Computed properties of VLiI2F (P2/m)

This crystal was modelled from VCuBr2F (P2/m; itself a randomly generated crystal) by replacing Br by I, then replacing Cu by Li.

We optimised the atoms and lattice with plane-wave PBEsol, keeping the symmetry. We then ran the hybrid HSE06 on the result. For comparison we relaxed it with the machine-learned potential MACE-MPA-0.

Computing times, on virtual CPUs of a shared Intel Xeon (Granite Rapids) server
Method | k-points | One run
PBEsol | 6×6×4 | 56 s on 8 CPUs
HSE06 | 3×3×2 | 12 min on 2 CPUs
MACE-MPA-0 | n/a | under 1 s on 1 CPU
One run is the wall time to compute the 10-atom cell from scratch, at fixed geometry with those k-points, plus any analysis of its bands, orbitals and charges, which differs between methods.

A machine-learned potential finds that this structure, once disturbed, distorts and gains at least 127 meV per atom. The HSE06 k-mesh misses a band edge, which was reached by a step of 0.11 eV along the PBEsol bands. Spin-orbit coupling is left out of the properties listed below, though the crystal holds I. The formation energy's elemental references include the I2 molecule. Bulk VLiI2F was computed with one antiparallel order, which can lower its symmetry. At its relaxed geometry under PBEsol, the parallel order ends about 90 meV per magnetic atom higher, and no other order was tried.

Property | Method and value
Band gap (eV) | PBEsol gives 0.35, HSE06 gives 2.87
Formation energy (eV/atom) | PBEsol gives −1.296
Volume per atom (Å³) | PBEsol gives 23.44, MACE-MPA-0 gives 26.97

In PBEsol the gap is nearly direct; the valence edge is mainly V d; the conduction edge is mainly V d.

At 0 K, MACE-MPA-0 finds it unstable against strain.

The crystal is monoclinic (P2/m). Its 10-atom cell in POSCAR format:
VLiI2F
1.0
-4.0137 -3.8413 0.1641
-4.0137 3.8413 0.1641
1.8603 0 -7.6781
F V Li I
2 2 2 4
Direct
0.75 0.25 0
0.25 0.75 0
0.5 0 0
0 0.5 0
0.5 0 0.5
0 0.5 0.5
0.8431 0.8431 0.2691
0.6569 0.6569 0.7309
0.3431 0.3431 0.2691
0.1569 0.1569 0.7309